Relaxed crystal structures

LiThIrSn (F-43m), relaxed in r2SCAN:
{"group": "F-43m", "cell": {"a": 6.848}, "sites": [["Th", "4a", 0, 0, 0], ["Sn", "4b", 0.5, 0.5, 0.5], ["Ir", "4c", 0.25, 0.25, 0.25], ["Li", "4d", 0.75, 0.75, 0.75]]}

LiThRhSn (F-43m), relaxed in r2SCAN:
{"group": "F-43m", "cell": {"a": 6.833}, "sites": [["Th", "4a", 0, 0, 0], ["Sn", "4b", 0.5, 0.5, 0.5], ["Rh", "4c", 0.25, 0.25, 0.25], ["Li", "4d", 0.75, 0.75, 0.75]]}

LiThRhPb (F-43m), relaxed in r2SCAN:
{"group": "F-43m", "cell": {"a": 6.898}, "sites": [["Th", "4a", 0, 0, 0], ["Pb", "4b", 0.5, 0.5, 0.5], ["Rh", "4c", 0.25, 0.25, 0.25], ["Li", "4d", 0.75, 0.75, 0.75]]}

LiThIrSn (F-43m), relaxed in r2SCAN:
{"group": "F-43m", "cell": {"a": 7.035}, "sites": [["Th", "4a", 0, 0, 0], ["Li", "4b", 0.5, 0.5, 0.5], ["Ir", "4c", 0.25, 0.25, 0.25], ["Sn", "4d", 0.75, 0.75, 0.75]]}
